Relaxed structures from a DFT study of CHCN adsorbed on Ni/Si-terminated NiSi(010) (axes b < a < c)

They can include metastable forms and reference structures, such as a clean host or a free molecule. Learned potentials proposed many of the starting structures, and made any amorphous part.

A slab (C2HNNi40Si40), relaxed in rev-vdW-DF2 with the first 32 atoms held:
84
Lattice="11.2008 0 0 -5.6004 10.3126 0 0 0 22.5" pbc="T T F"
Ni 1.742 0.04 6
Ni 7.342 0.04 6
Si -0.473 0.931 6
Si 5.128 0.931 6
Ni 1.058 2.618 6
Ni 6.659 2.618 6
Si 3.273 3.509 6
Si 8.873 3.509 6
Ni 1.742 5.196 6
Ni 7.343 5.196 6
Si -0.473 6.087 6
Si 5.128 6.087 6
Ni 1.058 7.774 6
Ni 6.659 7.774 6
Si -2.328 8.666 6
Si 3.273 8.666 6
Si 2.328 1.647 7.682
Si 7.928 1.647 7.682
Ni -1.058 2.538 7.682
Ni 4.542 2.538 7.682
Si 0.473 4.225 7.682
Si 6.073 4.225 7.682
Ni -1.742 5.117 7.682
Ni 3.858 5.117 7.682
Si -3.273 6.803 7.682
Si 2.328 6.803 7.682
Ni -1.058 7.695 7.682
Ni 4.542 7.695 7.682
Si 0.473 9.382 7.682
Si 6.073 9.382 7.682
Ni -1.742 10.273 7.682
Ni 3.858 10.273 7.682
Ni 1.744 0.045 9.336
Ni 7.361 0.039 9.334
Si -0.457 0.938 9.335
Si 5.147 0.96 9.344
Si 8.834 3.513 9.327
Ni 1.773 5.202 9.344
Si -0.419 6.097 9.31
Si -2.335 8.684 9.324
Ni 1.071 2.639 9.38
Ni 6.639 2.644 9.367
Si 3.299 3.517 9.377
Ni 7.316 5.212 9.396
Si 5.102 6.096 9.378
Ni 1.09 7.782 9.376
Ni 6.641 7.779 9.361
Si 3.281 8.629 9.374
Ni -1.716 5.135 10.925
Si 2.347 1.607 11.01
Si 7.942 1.631 11.015
Ni -1.096 2.537 10.964
Si 0.44 4.273 11.022
Si -3.188 6.864 10.981
Ni -1.033 7.726 10.955
Si 0.496 9.403 11.023
Si 6.036 9.363 11.012
Ni -1.695 10.292 10.991
Ni 3.855 10.252 10.984
Ni 4.512 2.555 11.132
Si 6.06 4.221 11.096
Ni 3.887 5.102 11.107
Si 2.285 6.716 11.133
Ni 4.505 7.663 11.139
Ni 0.949 2.584 12.417
Ni 1.739 0.046 12.532
Ni 7.469 5.275 12.473
Ni 6.808 7.881 12.538
Ni 7.349 0.09 12.595
Si -0.439 0.843 12.647
Ni 6.704 2.635 12.575
Si 3.02 3.468 12.646
Si 8.828 3.479 12.625
Si -0.514 6.102 12.646
Ni 0.992 7.833 12.597
Si 5.22 0.893 12.682
Ni 1.572 5.199 12.748
Si 5.379 6.162 12.698
Si -2.256 8.696 12.704
Si 3.142 8.66 12.673
C 2.732 4.317 14.342
N 4.7 5.897 14.337
C 3.755 5.176 14.526
H 2.168 3.846 15.146

A slab (C2HNNi40Si40), relaxed in rev-vdW-DF2 with the first 32 atoms held:
84
Lattice="11.2008 0 0 -5.6004 10.3126 0 0 0 22.5" pbc="T T F"
Ni 1.742 0.04 6
Ni 7.342 0.04 6
Si -0.473 0.931 6
Si 5.128 0.931 6
Ni 1.058 2.618 6
Ni 6.659 2.618 6
Si 3.273 3.509 6
Si 8.873 3.509 6
Ni 1.742 5.196 6
Ni 7.343 5.196 6
Si -0.473 6.087 6
Si 5.128 6.087 6
Ni 1.058 7.774 6
Ni 6.659 7.774 6
Si -2.328 8.666 6
Si 3.273 8.666 6
Si 2.328 1.647 7.682
Si 7.928 1.647 7.682
Ni -1.058 2.538 7.682
Ni 4.542 2.538 7.682
Si 0.473 4.225 7.682
Si 6.073 4.225 7.682
Ni -1.742 5.117 7.682
Ni 3.858 5.117 7.682
Si -3.273 6.803 7.682
Si 2.328 6.803 7.682
Ni -1.058 7.695 7.682
Ni 4.542 7.695 7.682
Si 0.473 9.382 7.682
Si 6.073 9.382 7.682
Ni -1.742 10.273 7.682
Ni 3.858 10.273 7.682
Si -0.435 0.962 9.306
Ni 6.631 2.619 9.346
Si -0.45 6.075 9.338
Si 5.142 6.075 9.341
Ni 1.053 7.788 9.33
Si -2.338 8.7 9.325
Si 3.225 8.667 9.311
Ni 1.766 0.06 9.358
Ni 7.322 0.053 9.36
Si 5.103 0.905 9.403
Ni 1.075 2.634 9.367
Si 3.267 3.513 9.363
Si 8.864 3.526 9.351
Ni 1.736 5.213 9.412
Ni 7.342 5.202 9.368
Ni 6.669 7.787 9.362
Ni -1.055 7.705 10.92
Ni 4.533 7.701 10.916
Ni 3.87 10.302 10.896
Si 7.945 1.672 10.995
Ni -1.083 2.532 11.01
Si 6.02 4.203 11.02
Ni 3.827 5.139 11.037
Si -3.245 6.813 11.031
Si 6.033 9.412 10.981
Si 2.338 1.577 11.085
Ni 4.5 2.523 11.067
Si 0.44 4.199 11.052
Ni -1.706 5.15 11.051
Si 2.341 6.893 11.079
Si 0.541 9.301 11.098
Ni -1.678 10.214 11.182
Ni 7.461 0.106 12.544
Ni 7.318 5.22 12.511
Ni 6.574 7.814 12.49
Si 5.313 0.938 12.645
Ni 0.99 2.588 12.561
Ni 6.698 2.674 12.562
Si 3.069 3.527 12.616
Si 8.811 3.515 12.645
Ni 1.646 5.298 12.551
Si 5.194 6.057 12.626
Ni -3.906 10.307 12.591
Si 10.735 0.809 12.69
Si -0.48 6.274 12.691
Si -2.444 8.508 12.721
Si 3.478 8.762 12.681
Ni 1.305 7.903 12.794
C -1.447 7.402 14.033
C -0.285 8.066 14.512
H -2.081 6.973 14.822
N 0.752 8.569 14.78

A slab (C2HNNi40Si40), relaxed in rev-vdW-DF2 with the first 32 atoms held:
84
Lattice="11.2008 0 0 -5.6004 10.3126 0 0 0 22.5" pbc="T T F"
Ni 1.742 0.04 6
Ni 7.342 0.04 6
Si -0.473 0.931 6
Si 5.128 0.931 6
Ni 1.058 2.618 6
Ni 6.659 2.618 6
Si 3.273 3.509 6
Si 8.873 3.509 6
Ni 1.742 5.196 6
Ni 7.343 5.196 6
Si -0.473 6.087 6
Si 5.128 6.087 6
Ni 1.058 7.774 6
Ni 6.659 7.774 6
Si -2.328 8.666 6
Si 3.273 8.666 6
Si 2.328 1.647 7.682
Si 7.928 1.647 7.682
Ni -1.058 2.538 7.682
Ni 4.542 2.538 7.682
Si 0.473 4.225 7.682
Si 6.073 4.225 7.682
Ni -1.742 5.117 7.682
Ni 3.858 5.117 7.682
Si -3.273 6.803 7.682
Si 2.328 6.803 7.682
Ni -1.058 7.695 7.682
Ni 4.542 7.695 7.682
Si 0.473 9.382 7.682
Si 6.073 9.382 7.682
Ni -1.742 10.273 7.682
Ni 3.858 10.273 7.682
Ni 1.766 0.041 9.334
Ni 7.343 0.06 9.349
Si 5.144 0.927 9.338
Si -0.454 0.952 9.341
Si 3.225 3.505 9.323
Si 5.181 6.102 9.302
Si 3.246 8.689 9.312
Ni 1.041 2.64 9.373
Ni 6.674 2.628 9.38
Si 8.894 3.526 9.377
Ni 1.702 5.207 9.395
Ni 7.369 5.202 9.365
Si -0.512 6.089 9.398
Ni 1.028 7.78 9.355
Ni 6.691 7.793 9.35
Si -2.301 8.644 9.378
Ni 3.862 5.136 10.896
Ni 4.553 7.724 10.917
Si 2.347 1.619 11.023
Ni 4.506 2.515 10.964
Si 5.99 4.237 10.977
Si 2.395 6.866 10.971
Si 0.459 9.367 11.024
Si 6.087 9.395 11.005
Ni -1.728 10.251 11.015
Ni 3.893 10.285 10.984
Si 7.958 1.642 11.055
Ni -1.089 2.545 11.082
Si 0.437 4.232 11.107
Si -3.263 6.788 11.071
Ni -1.721 5.106 11.152
Ni -1.075 7.676 11.159
Ni 7.363 0.048 12.547
Ni 6.564 2.645 12.472
Ni 7.185 5.24 12.523
Ni 1.863 5.283 12.473
Ni 1.748 0.064 12.585
Si -0.362 0.89 12.632
Si 5.203 0.87 12.648
Ni 1.106 2.636 12.558
Si 3.235 3.499 12.614
Si 5.056 6.094 12.636
Ni 6.588 7.805 12.553
Ni 1.2 7.867 12.552
Si 8.655 3.499 12.734
Si -2.459 8.639 12.705
Si 3.34 8.662 12.686
Si -0.251 6.162 12.755
N -0.965 5.852 14.358
C -1.82 3.495 14.481
C -1.31 4.705 14.597
H 9.521 2.636 15.132

A slab (C2HNNi40Si40), relaxed in rev-vdW-DF2 with the first 32 atoms held:
84
Lattice="11.2008 0 0 -5.6004 10.3126 0 0 0 22.5" pbc="T T F"
Ni 1.742 0.04 6
Ni 7.342 0.04 6
Si -0.473 0.931 6
Si 5.128 0.931 6
Ni 1.058 2.618 6
Ni 6.659 2.618 6
Si 3.273 3.509 6
Si 8.873 3.509 6
Ni 1.742 5.196 6
Ni 7.343 5.196 6
Si -0.473 6.087 6
Si 5.128 6.087 6
Ni 1.058 7.774 6
Ni 6.659 7.774 6
Si -2.328 8.666 6
Si 3.273 8.666 6
Si 2.328 1.647 7.682
Si 7.928 1.647 7.682
Ni -1.058 2.538 7.682
Ni 4.542 2.538 7.682
Si 0.473 4.225 7.682
Si 6.073 4.225 7.682
Ni -1.742 5.117 7.682
Ni 3.858 5.117 7.682
Si -3.273 6.803 7.682
Si 2.328 6.803 7.682
Ni -1.058 7.695 7.682
Ni 4.542 7.695 7.682
Si 0.473 9.382 7.682
Si 6.073 9.382 7.682
Ni -1.742 10.273 7.682
Ni 3.858 10.273 7.682
Ni 7.326 0.066 9.343
Si -0.447 0.961 9.318
Si 5.167 6.065 9.333
Ni 1.042 7.781 9.333
Si -2.343 8.685 9.331
Si 3.223 8.684 9.298
Ni 1.766 0.059 9.357
Si 5.101 0.938 9.392
Ni 1.072 2.632 9.365
Ni 6.645 2.64 9.372
Si 3.272 3.489 9.363
Si 8.872 3.538 9.362
Ni 1.735 5.188 9.382
Ni 7.352 5.203 9.361
Si -0.469 6.062 9.357
Ni 6.678 7.779 9.38
Ni -1.066 7.703 10.935
Ni 4.528 7.706 10.883
Ni 3.87 10.299 10.937
Si 7.932 1.643 11.01
Ni -1.08 2.541 11.012
Ni 3.856 5.104 10.99
Si 2.384 6.82 10.978
Si 0.472 9.368 11.03
Si 6.028 9.427 10.971
Si 2.337 1.607 11.079
Ni 4.518 2.535 11.09
Si 0.458 4.21 11.069
Si 6.076 4.246 11.1
Ni -1.699 5.14 11.12
Si -3.29 6.736 11.09
Ni -1.71 10.233 11.142
Ni 7.413 0.046 12.543
Ni 6.533 7.837 12.463
Ni 1.234 7.866 12.531
Ni 1.702 0.005 12.584
Ni 1.019 2.614 12.579
Ni 6.671 2.623 12.575
Si 8.752 3.488 12.605
Ni 1.706 5.308 12.554
Si 5.08 6.118 12.639
Si -0.439 0.846 12.679
Si 5.272 0.88 12.695
Si 3.114 3.525 12.656
Si -0.422 6.311 12.706
Si -2.455 8.514 12.703
Si 3.395 8.682 12.672
Ni 7.233 5.244 12.785
C -1.559 7.29 14.035
C -2.545 6.436 14.572
N 7.794 5.657 14.782
H -0.943 7.817 14.779

A slab (C2HNNi40Si40), relaxed in rev-vdW-DF2 with the first 32 atoms held:
84
Lattice="11.2008 0 0 -5.6004 10.3126 0 0 0 22.5" pbc="T T F"
Ni 1.742 0.04 6
Ni 7.342 0.04 6
Si -0.473 0.931 6
Si 5.128 0.931 6
Ni 1.058 2.618 6
Ni 6.659 2.618 6
Si 3.273 3.509 6
Si 8.873 3.509 6
Ni 1.742 5.196 6
Ni 7.343 5.196 6
Si -0.473 6.087 6
Si 5.128 6.087 6
Ni 1.058 7.774 6
Ni 6.659 7.774 6
Si -2.328 8.666 6
Si 3.273 8.666 6
Si 2.328 1.647 7.682
Si 7.928 1.647 7.682
Ni -1.058 2.538 7.682
Ni 4.542 2.538 7.682
Si 0.473 4.225 7.682
Si 6.073 4.225 7.682
Ni -1.742 5.117 7.682
Ni 3.858 5.117 7.682
Si -3.273 6.803 7.682
Si 2.328 6.803 7.682
Ni -1.058 7.695 7.682
Ni 4.542 7.695 7.682
Si 0.473 9.382 7.682
Si 6.073 9.382 7.682
Ni -1.742 10.273 7.682
Ni 3.858 10.273 7.682
Ni 1.748 0.052 9.345
Ni 7.335 0.061 9.347
Si -0.45 0.956 9.32
Ni 1.072 2.635 9.347
Ni 1.043 7.778 9.347
Si -2.344 8.672 9.338
Si 3.233 8.665 9.316
Si 5.13 0.95 9.356
Ni 6.643 2.638 9.365
Si 3.296 3.502 9.379
Si 8.871 3.555 9.352
Ni 1.748 5.192 9.371
Ni 7.343 5.208 9.378
Si -0.474 6.064 9.369
Si 5.142 6.069 9.353
Ni 6.672 7.775 9.39
Ni 4.529 7.687 10.949
Ni 3.857 10.287 10.927
Si 2.328 1.63 11.044
Si 7.943 1.663 11.005
Ni -1.085 2.563 10.984
Si 0.462 4.218 11.031
Ni 3.867 5.104 11.045
Si 2.35 6.811 11.015
Ni -1.058 7.686 10.96
Si 0.478 9.388 11.027
Si 6.003 9.417 10.986
Ni -1.725 10.279 11.003
Ni 4.5 2.5 11.123
Si 6.043 4.181 11.058
Si -3.228 6.785 11.079
Ni -1.684 5.139 11.16
Ni 1.63 0.094 12.54
Ni 7.452 0.079 12.534
Ni 1.726 5.238 12.532
Ni 6.609 7.837 12.491
Ni 1.008 2.634 12.559
Ni 6.642 2.57 12.583
Ni 7.319 5.193 12.568
Si 5.212 6.079 12.637
Ni 1.137 7.832 12.595
Si 3.277 8.638 12.63
Si -2.463 8.712 12.592
Si 10.682 0.92 12.664
Si 8.764 3.43 12.678
Si 3.134 3.484 12.684
Si 5.234 0.771 12.828
Si -0.373 6.144 12.83
C -0.99 8.723 13.847
C -0.312 7.492 14.137
N -0.649 9.964 14.131
H 0.269 7.397 15.063
